Relaxed crystal structures

BaCuSi4O10 (P4/ncc), relaxed in r2SCAN+U:
{"group": "P4/ncc", "origin": 2, "cell": {"a": 7.459, "c": 16.273}, "sites": [["Ba", "4b", 0.75, 0.25, 0], ["Cu", "4c", 0.25, 0.25, 0.0952], ["Si", "16g", 0.5161, 0.9369, 0.1544], ["O", "8f", 0.4731, 0.9731, 0.25], ["O", "16g", 0.7218, 0.9992, 0.1363], ["O", "16g", 0.3826, 0.0281, 0.091]]}

CuMg15O16 (I4/mmm), relaxed in r2SCAN+U:
{"group": "I4/mmm", "cell": {"a": 8.37, "c": 8.501}, "sites": [["Cu", "2a", 0, 0, 0], ["Mg", "2b", 0, 0, 0.5], ["Mg", "4c", 0, 0.5, 0], ["Mg", "8h", 0.2495, 0.2495, 0], ["Mg", "16n", 0, 0.2484, 0.2511], ["O", "4e", 0, 0, 0.2629], ["O", "8i", 0.2468, 0, 0], ["O", "8j", 0.2469, 0.5, 0], ["O", "4d", 0, 0.5, 0.25], ["O", "8f", 0.25, 0.25, 0.25]]}

K2Cu4O(SO4)4 (P-421c), relaxed in r2SCAN+U:
{"group": "P-42_1c", "cell": {"a": 9.175, "c": 10.097}, "sites": [["K", "4d", 0, 0.5, 0.8589], ["Cu", "8e", 0.1316, 0.0855, 0.1344], ["S", "8e", 0.2531, 0.1579, 0.86], ["O", "2a", 0, 0, 0], ["O", "8e", 0.3661, 0.2322, 0.7819], ["O", "8e", 0.2965, 0.1592, 1.0002], ["O", "8e", 0.1102, 0.2306, 0.8428], ["O", "8e", 0.2429, 1.0038, 0.8114]]}

Cu3Mg16O19 (P1), relaxed in r2SCAN+U:
{"group": "P1", "cell": {"a": 8.93, "b": 8.93, "c": 8.932, "alpha": 93.1, "beta": 93.3, "gamma": 93.22}, "sites": [["Cu", "1a", 0, 0, 0], ["Cu", "1a", 0.0234, 0.186, 0.2946], ["Cu", "1a", 0.1842, 0.2878, 0.0267], ["Cu", "1a", 0.7338, 0.159, 0.1095], ["Cu", "1a", 0.8962, 0.2614, 0.8427], ["Cu", "1a", 0.9192, 0.4492, 0.1358], ["Mg", "1a", 0.0515, 0.3676, 0.5862], ["Mg", "1a", 0.0748, 0.5499, 0.8768], ["Mg", "1a", 0.0975, 0.7415, 0.1669], ["Mg", "1a", 0.1275, 0.9249, 0.459], ["Mg", "1a", 0.1548, 0.1056, 0.7489], ["Mg", "1a", 0.2048, 0.474, 0.3204], ["Mg", "1a", 0.2328, 0.6583, 0.6124], ["Mg", "1a", 0.26, 0.8412, 0.9016], ["Mg", "1a", 0.2795, 0.0284, 0.1903], ["Mg", "1a", 0.3095, 0.2103, 0.4842], ["Mg", "1a", 0.3407, 0.3959, 0.77], ["Mg", "1a", 0.3637, 0.5803, 0.0607], ["Mg", "1a", 0.3887, 0.7651, 0.3501], ["Mg", "1a", 0.4173, 0.9483, 0.6402], ["Mg", "1a", 0.4438, 0.1304, 0.9304], ["Mg", "1a", 0.4668, 0.3139, 0.2177], ["Mg", "1a", 0.4963, 0.501, 0.506], ["Mg", "1a", 0.5235, 0.6858, 0.7976], ["Mg", "1a", 0.5441, 0.8725, 0.088], ["Mg", "1a", 0.5702, 0.0541, 0.3746], ["Mg", "1a", 0.6021, 0.2373, 0.6652], ["Mg", "1a", 0.6328, 0.4217, 0.9543], ["Mg", "1a", 0.6553, 0.6115, 0.2438], ["Mg", "1a", 0.6801, 0.7925, 0.5337], ["Mg", "1a", 0.7087, 0.9768, 0.8243], ["Mg", "1a", 0.7602, 0.3434, 0.3983], ["Mg", "1a", 0.7866, 0.5281, 0.6915], ["Mg", "1a", 0.8112, 0.7157, 0.9841], ["Mg", "1a", 0.8377, 0.9028, 0.2695], ["Mg", "1a", 0.8676, 0.0798, 0.5603], ["Mg", "1a", 0.9422, 0.6369, 0.4259], ["Mg", "1a", 0.9697, 0.8157, 0.717], ["O", "1a", 0.0083, 0.5921, 0.6509], ["O", "1a", 0.0334, 0.7817, 0.9435], ["O", "1a", 0.0619, 0.9673, 0.2377], ["O", "1a", 0.091, 0.145, 0.5323], ["O", "1a", 0.1225, 0.335, 0.8029], ["O", "1a", 0.134, 0.5214, 0.1021], ["O", "1a", 0.1654, 0.6983, 0.3892], ["O", "1a", 0.1942, 0.8794, 0.679], ["O", "1a", 0.2298, 0.0588, 0.9629], ["O", "1a", 0.2415, 0.2506, 0.2623], ["O", "1a", 0.2733, 0.436, 0.5447], ["O", "1a", 0.2988, 0.6189, 0.8377], ["O", "1a", 0.322, 0.802, 0.127], ["O", "1a", 0.3494, 0.9879, 0.4178], ["O", "1a", 0.3811, 0.1727, 0.7057], ["O", "1a", 0.4018, 0.3564, 0.9969], ["O", "1a", 0.4308, 0.5387, 0.2819], ["O", "1a", 0.4574, 0.7238, 0.5729], ["O", "1a", 0.4848, 0.9072, 0.8622], ["O", "1a", 0.4968, 0.0922, 0.1564], ["O", "1a", 0.5373, 0.278, 0.4399], ["O", "1a", 0.564, 0.461, 0.7318], ["O", "1a", 0.588, 0.6452, 0.0219], ["O", "1a", 0.612, 0.8329, 0.3112], ["O", "1a", 0.6415, 0.0163, 0.5981], ["O", "1a", 0.6628, 0.1978, 0.8923], ["O", "1a", 0.7007, 0.3792, 0.1741], ["O", "1a", 0.7207, 0.5658, 0.4655], ["O", "1a", 0.7462, 0.7505, 0.758], ["O", "1a", 0.7633, 0.9411, 0.0495], ["O", "1a", 0.8024, 0.124, 0.3322], ["O", "1a", 0.8265, 0.3039, 0.6273], ["O", "1a", 0.8524, 0.4947, 0.9194], ["O", "1a", 0.8741, 0.6867, 0.208], ["O", "1a", 0.9028, 0.8578, 0.4936], ["O", "1a", 0.9285, 0.0328, 0.7746], ["O", "1a", 0.9759, 0.2141, 0.041], ["O", "1a", 0.982, 0.406, 0.3568]]}

Cu3Ni16O19 (R3), relaxed in r2SCAN+U:
{"group": "R3", "cell": {"a": 12.909, "c": 14.53}, "sites": [["Cu", "9b", 0.1399, 0.0177, 0.0867], ["Cu", "9b", 0.8605, 0.9823, 0.9163], ["Ni", "3a", 0, 0, 0.2495], ["Ni", "3a", 0, 0, 0.7477], ["Ni", "9b", 0.2425, 0.2805, 0.0805], ["Ni", "9b", 0.7548, 0.7203, 0.9148], ["Ni", "9b", 0.2978, 0.9124, 0.0809], ["Ni", "9b", 0.7006, 0.0864, 0.9134], ["Ni", "9b", 0.4018, 0.1771, 0.0808], ["Ni", "9b", 0.5958, 0.8266, 0.9143], ["Ni", "9b", 0.1599, 0.895, 0.2501], ["Ni", "9b", 0.8414, 0.1045, 0.7485], ["Ni", "9b", 0.1227, 0.1405, 0.4149], ["Ni", "9b", 0.8767, 0.86, 0.5814], ["O", "3a", 0, 0, 0.0227], ["O", "3a", 0, 0, 0.4988], ["O", "9b", 0.2784, 0.0357, 0.1612], ["O", "9b", 0.7123, 0.9644, 0.8255], ["O", "9b", 0.1242, 0.1469, 0.1722], ["O", "9b", 0.8787, 0.8639, 0.835], ["O", "9b", 0.1574, 0.8913, -0.0073], ["O", "9b", 0.8406, 0.1017, -0.0067], ["O", "9b", 0.1412, 0.0181, 0.333], ["O", "9b", 0.8597, 0.9827, 0.6654], ["O", "9b", 0.4203, 0.0545, -0.0009], ["O", "9b", 0.5784, 0.9486, -0.0012], ["O", "9b", 0.1779, 0.7728, 0.165], ["O", "9b", 0.8261, 0.228, 0.8314]]}

CuZn3B6O13 (Cm), relaxed in r2SCAN+U:
{"group": "Cm", "cell": {"a": 7.487, "b": 10.573, "c": 6.413, "beta": 125.19}, "sites": [["Cu", "2a", 0, 0, 0], ["Zn", "2a", 0.3078, 0, 0.5894], ["Zn", "4b", 0.4628, 0.1523, 0.2855], ["B", "4b", 0.1811, 0.3736, 0.0322], ["B", "4b", 0.3079, 0.2508, 0.7835], ["B", "4b", 0.4344, 0.3757, 0.5373], ["O", "2a", 0.034, 0, 0.5644], ["O", "2a", 0.3123, 0, 0.2827], ["O", "2a", 0.7462, 0, 0.9935], ["O", "4b", 0.0856, 0.222, 0.5592], ["O", "4b", 0.2237, 0.3618, 0.2846], ["O", "4b", 0.3099, 0.2776, 0.0099], ["O", "4b", 0.3912, 0.3629, 0.7318], ["O", "4b", 0.4452, 0.1384, 0.838]]}

Cu3Mg16O19 (R-3), relaxed in r2SCAN+U:
{"group": "R-3", "cell": {"a": 12.973, "c": 14.584}, "sites": [["Mg", "18f", 0.1405, 0.0198, 0.0822], ["Mg", "6c", 0, 0, 0.2508], ["Cu", "18f", 0.2453, 0.2827, 0.0855], ["Mg", "18f", 0.2981, 0.9154, 0.0816], ["Mg", "18f", 0.402, 0.1757, 0.0846], ["Mg", "18f", 0.1592, 0.897, 0.2485], ["Mg", "18f", 0.1236, 0.1405, 0.4158], ["O", "3a", 0, 0, 0], ["O", "3b", 0, 0, 0.5], ["O", "18f", 0.2747, 0.0342, 0.162], ["O", "18f", 0.1209, 0.1397, 0.1675], ["O", "18f", 0.1685, 0.9074, -0.0066], ["O", "18f", 0.1412, 0.0177, 0.3339], ["O", "18f", 0.4236, 0.0544, 0.0001], ["O", "18f", 0.1737, 0.7719, 0.1652]]}
